Relaxed crystal structures

BaTi2Se5 (I4/mmm), relaxed in r2SCAN:
{"group": "I4/mmm", "cell": {"a": 4.889, "c": 19.137}, "sites": [["Ba", "2a", 0, 0, 0], ["Ti", "4e", 0, 0, 0.3735], ["Se", "2b", 0, 0, 0.5], ["Se", "8g", 0, 0.5, 0.144]]}

BaTi2Se5 (P21/m), relaxed in r2SCAN:
{"group": "P2_1/m", "cell": {"a": 6.289, "b": 6.986, "c": 19.109, "beta": 93.05}, "sites": [["Ba", "2e", 0.0192, 0.25, 0.0918], ["Ba", "2e", 0.5088, 0.75, 0.0916], ["Se", "2e", 0.0078, 0.75, 0.0775], ["Se", "2e", 0.5162, 0.25, 0.0773], ["Se", "2e", 0.784, 0.25, 0.2566], ["Se", "2e", 0.7884, 0.75, 0.2563], ["Se", "4f", 0.2855, 0.0008, 0.255], ["Ti", "2e", 0.4671, 0.25, 0.3365], ["Ti", "2e", 0.4673, 0.75, 0.3358], ["Ti", "4f", 0.9681, 0.0005, 0.3362], ["Se", "2e", 0.1506, 0.25, 0.4155], ["Se", "2e", 0.1509, 0.75, 0.4151], ["Se", "4f", 0.6497, -0.0003, 0.415]]}

BaTi2Se5 (P-3m1), relaxed in r2SCAN:
{"group": "P-3m1", "cell": {"a": 7.157, "c": 18.049}, "sites": [["Ti", "3e", 0.5, 0, 0], ["Ti", "2c", 0, 0, 0.172], ["Ti", "2c", 0, 0, 0.336], ["Ti", "1b", 0, 0, 0.5], ["Se", "6i", 0.1674, 0.8326, 0.0822], ["Se", "2d", "2/3", "1/3", 0.0816], ["Se", "6i", 0.8346, 0.1654, 0.2479], ["Ba", "2d", "1/3", "2/3", 0.2368], ["Se", "6i", 0.1674, 0.8326, 0.4164], ["Ba", "2d", "2/3", "1/3", 0.4149]]}

BaTi2Se5 (P21/m), relaxed in r2SCAN:
{"group": "P2_1/m", "cell": {"a": 6.155, "b": 7.032, "c": 19.118, "beta": 96.44}, "sites": [["Ba", "2e", 0.2373, 0.75, 0.0608], ["Ba", "2e", 0.7748, 0.75, 0.254], ["Ti", "2e", 0.0323, 0.25, 0.1764], ["Ti", "2e", 0.5207, 0.25, 0.1521], ["Ti", "2c", 0, 0, 0.5], ["Ti", "2e", 0.4964, 0.25, 0.4989], ["Se", "2e", 0.768, 0.25, 0.2662], ["Se", "4f", 0.7292, -0.001, 0.1029], ["Se", "2e", 0.1959, 0.25, 0.059], ["Se", "4f", 0.2719, -0.0053, 0.2214], ["Se", "4f", 0.6388, -0.0007, 0.4194], ["Se", "2e", 0.1394, 0.25, 0.4197], ["Se", "2e", 0.1403, 0.75, 0.4188]]}

BaTi2Se5 (P-1), relaxed in r2SCAN:
{"group": "P-1", "cell": {"a": 6.445, "b": 9.895, "c": 7.822, "alpha": 89.94, "beta": 102.04, "gamma": 110.73}, "sites": [["Ba", "2i", 0.4038, 0.2126, 0.496], ["Ti", "2i", 0.1861, 0.3814, 0.0265], ["Ti", "2i", 0.4201, 0.8021, -0.0112], ["Se", "2i", 0.424, -0.0037, 0.2026], ["Se", "2i", 0.5837, 0.4207, 0.1972], ["Se", "2i", 0.8016, 0.8146, 0.1624], ["Se", "2i", 0.9744, 0.2377, 0.2241], ["Se", "2i", 0.1842, 0.6191, 0.1775]]}

BaTi2Se5 (P21/m), relaxed in r2SCAN:
{"group": "P2_1/m", "cell": {"a": 10.516, "b": 6.034, "c": 7.391, "beta": 119.32}, "sites": [["Ba", "2e", 0.6184, 0.25, 0.3355], ["Ti", "4f", 0.1858, 0.0004, 0.0178], ["Se", "2e", 0.2626, 0.25, 0.3266], ["Se", "2e", 0.9198, 0.25, 0.2874], ["Se", "2e", 0.3041, 0.25, 0.8698], ["Se", "2e", 0.5981, 0.25, 0.7783], ["Se", "2e", 0.9464, 0.25, 0.8224]]}

BaTi2Se5 (P21/m), relaxed in r2SCAN:
{"group": "P2_1/m", "cell": {"a": 6.157, "b": 7.068, "c": 37.731, "beta": 95.7}, "sites": [["Ba", "2e", 0.2371, 0.75, 0.0304], ["Ba", "2e", 0.7304, 0.75, 0.1343], ["Ba", "2e", 0.2062, 0.25, 0.1947], ["Ba", "2e", 0.735, 0.25, 0.2919], ["Ti", "2e", 0.9467, 0.25, 0.0764], ["Ti", "2e", 0.454, 0.25, 0.087], ["Ti", "2e", -0.0059, 0.75, 0.2524], ["Ti", "2e", 0.4833, 0.75, 0.2407], ["Ti", "4f", 0.9497, -0.0016, 0.4161], ["Ti", "2e", 0.4514, 0.25, 0.4165], ["Ti", "2e", 0.4475, 0.75, 0.4158], ["Se", "2e", 0.7715, 0.25, 0.1347], ["Se", "4f", 0.7065, -0.0003, 0.0526], ["Se", "2e", 0.2049, 0.25, 0.0283], ["Se", "4f", 0.2435, -0.0017, 0.1108], ["Se", "2e", 0.7271, 0.75, 0.298], ["Se", "4f", 0.693, 0.0001, 0.2155], ["Se", "2e", 0.1634, 0.75, 0.193], ["Se", "4f", 0.231, 0.0048, 0.2751], ["Se", "4f", 0.5917, 0.0012, 0.3752], ["Se", "2e", 0.092, 0.25, 0.3749], ["Se", "2e", 0.093, 0.75, 0.3754], ["Se", "4f", 0.3073, 0.0001, 0.4565], ["Se", "2e", 0.8084, 0.25, 0.4566], ["Se", "2e", 0.8059, 0.75, 0.4564]]}

BaTi2Se5 (Cm), relaxed in r2SCAN:
{"group": "Cm", "cell": {"a": 12.439, "b": 7.156, "c": 18.148, "beta": 86.22}, "sites": [["Ti", "2a", 0.5, 0, 0], ["Ti", "4b", 0.2558, 0.2547, -0.0016], ["Ti", "2a", -0.002, 0, 0.1709], ["Ti", "2a", 0.9659, 0, 0.3368], ["Ti", "2a", 0.0235, 0, 0.4976], ["Ti", "2a", 0.9992, 0, 0.6657], ["Ti", "2a", 0.0298, 0, 0.8286], ["Se", "2a", 0.1643, 0, 0.0794], ["Se", "4b", 0.9138, 0.2497, 0.0804], ["Se", "2a", 0.6641, 0, 0.0799], ["Se", "2a", 0.8184, 0, 0.2501], ["Se", "4b", 0.0643, 0.2484, 0.2455], ["Ba", "2a", 0.3193, 0, 0.2306], ["Se", "2a", 0.1587, 0, 0.3948], ["Se", "4b", 0.9066, 0.2467, 0.4245], ["Ba", "2a", 0.6487, 0, 0.4078], ["Se", "2a", 0.844, 0, 0.9158], ["Se", "4b", 0.0969, 0.2503, 0.9165], ["Se", "2a", 0.3467, 0, 0.9177], ["Se", "2a", 0.185, 0, 0.7406], ["Se", "4b", 0.9397, 0.2489, 0.7563], ["Ba", "2a", 0.6885, 0, 0.7636], ["Se", "2a", 0.8435, 0, 0.5927], ["Se", "4b", 0.0948, 0.2479, 0.5757], ["Ba", "2a", 0.3456, 0, 0.584]]}

BaTi2Se5 (P21/m), relaxed in r2SCAN+rVV10:
{"group": "P2_1/m", "cell": {"a": 6.117, "b": 7.026, "c": 37.017, "beta": 95.42}, "sites": [["Ba", "2e", 0.2378, 0.75, 0.0304], ["Ba", "2e", 0.7325, 0.75, 0.1355], ["Ba", "2e", 0.2107, 0.25, 0.1963], ["Ba", "2e", 0.7377, 0.25, 0.2949], ["Ti", "2e", 0.9505, 0.25, 0.0772], ["Ti", "2e", 0.4571, 0.25, 0.0877], ["Ti", "2e", -0.0027, 0.75, 0.2545], ["Ti", "2e", 0.4868, 0.75, 0.2429], ["Ti", "4f", 0.9536, -0.0016, 0.4173], ["Ti", "2e", 0.4551, 0.25, 0.4181], ["Ti", "2e", 0.4514, 0.75, 0.4173], ["Se", "2e", 0.7716, 0.25, 0.1365], ["Se", "4f", 0.7086, -0.0014, 0.0528], ["Se", "2e", 0.2088, 0.25, 0.028], ["Se", "4f", 0.2435, -0.0029, 0.112], ["Se", "2e", 0.7301, 0.75, 0.301], ["Se", "4f", 0.6996, 0.0011, 0.2172], ["Se", "2e", 0.1699, 0.75, 0.1942], ["Se", "4f", 0.2356, 0.0055, 0.2781], ["Se", "4f", 0.5958, 0.0013, 0.3757], ["Se", "2e", 0.0978, 0.25, 0.3752], ["Se", "2e", 0.0985, 0.75, 0.3758], ["Se", "4f", 0.3099, 0, 0.4588], ["Se", "2e", 0.8116, 0.25, 0.4588], ["Se", "2e", 0.809, 0.75, 0.4586]]}

BaTi2Se5 (P-3m1), relaxed in r2SCAN+rVV10:
{"group": "P-3m1", "cell": {"a": 7.107, "c": 17.921}, "sites": [["Ti", "3e", 0.5, 0, 0], ["Ti", "2c", 0, 0, 0.172], ["Ti", "2c", 0, 0, 0.3359], ["Ti", "1b", 0, 0, 0.5], ["Se", "6i", 0.1673, 0.8327, 0.0827], ["Se", "2d", "2/3", "1/3", 0.0829], ["Se", "6i", 0.8331, 0.1669, 0.2482], ["Ba", "2d", "1/3", "2/3", 0.2393], ["Se", "6i", 0.1687, 0.8313, 0.4164], ["Ba", "2d", "2/3", "1/3", 0.4149]]}

BaTi2Se5 (R3m), relaxed in r2SCAN:
{"group": "R3m", "cell": {"a": 7.167, "c": 54.276}, "sites": [["Ba", "3a", 0, 0, 0], ["Ba", "3a", 0, 0, 0.1085], ["Ba", "3a", 0, 0, 0.2781], ["Ba", "3a", 0, 0, 0.3885], ["Ti", "3a", 0, 0, 0.5792], ["Ti", "3a", 0, 0, 0.6343], ["Ti", "3a", 0, 0, 0.6897], ["Ti", "3a", 0, 0, 0.7454], ["Ti", "3a", 0, 0, 0.8009], ["Ti", "9b", 0.169, 0.831, 0.525], ["Se", "3a", 0, 0, 0.4984], ["Se", "3a", 0, 0, 0.8861], ["Se", "9b", 0.1659, 0.8341, 0.2201], ["Se", "9b", 0.1661, 0.8339, 0.3316], ["Se", "9b", 0.1653, 0.8347, 0.6088], ["Se", "9b", 0.1682, 0.8318, 0.443], ["Se", "9b", 0.1675, 0.8325, 0.7205], ["Se", "9b", 0.1687, 0.8313, 0.832]]}

BaTi2Se5 (Cm), relaxed in r2SCAN:
{"group": "Cm", "cell": {"a": 12.422, "b": 7.154, "c": 18.43, "beta": 100.39}, "sites": [["Ba", "2a", 0.2979, 0, 0.4103], ["Ba", "2a", 0.6815, 0, 0.5784], ["Ba", "2a", 0.4251, 0, 0.7512], ["Ba", "2a", 0.5706, 0, 0.2487], ["Ti", "2a", -0.0007, 0, 0.0007], ["Ti", "4b", 0.2518, 0.2519, 0.0008], ["Ti", "2a", -0.0274, 0, 0.5055], ["Ti", "2a", 0.0823, 0, 0.6686], ["Ti", "2a", 0.952, 0, 0.3374], ["Ti", "2a", 0.105, 0, 0.8349], ["Ti", "2a", 0.8713, 0, 0.1725], ["Se", "2a", 0.0679, 0, 0.2405], ["Se", "2a", 0.9302, 0, 0.7512], ["Se", "2a", 0.1839, 0, 0.0812], ["Se", "2a", 0.8056, 0, 0.918], ["Se", "2a", 0.1849, 0, 0.5669], ["Se", "2a", 0.7961, 0, 0.4192], ["Se", "2a", 0.3038, 0, 0.9143], ["Se", "2a", 0.6849, 0, 0.0819], ["Se", "4b", 0.0448, 0.2514, 0.4143], ["Se", "4b", 0.9413, 0.2489, 0.59], ["Se", "4b", 0.0557, 0.2525, 0.9177], ["Se", "4b", 0.9353, 0.2534, 0.0812], ["Se", "4b", 0.1765, 0.2475, 0.7481], ["Se", "4b", 0.8226, 0.2461, 0.2519]]}
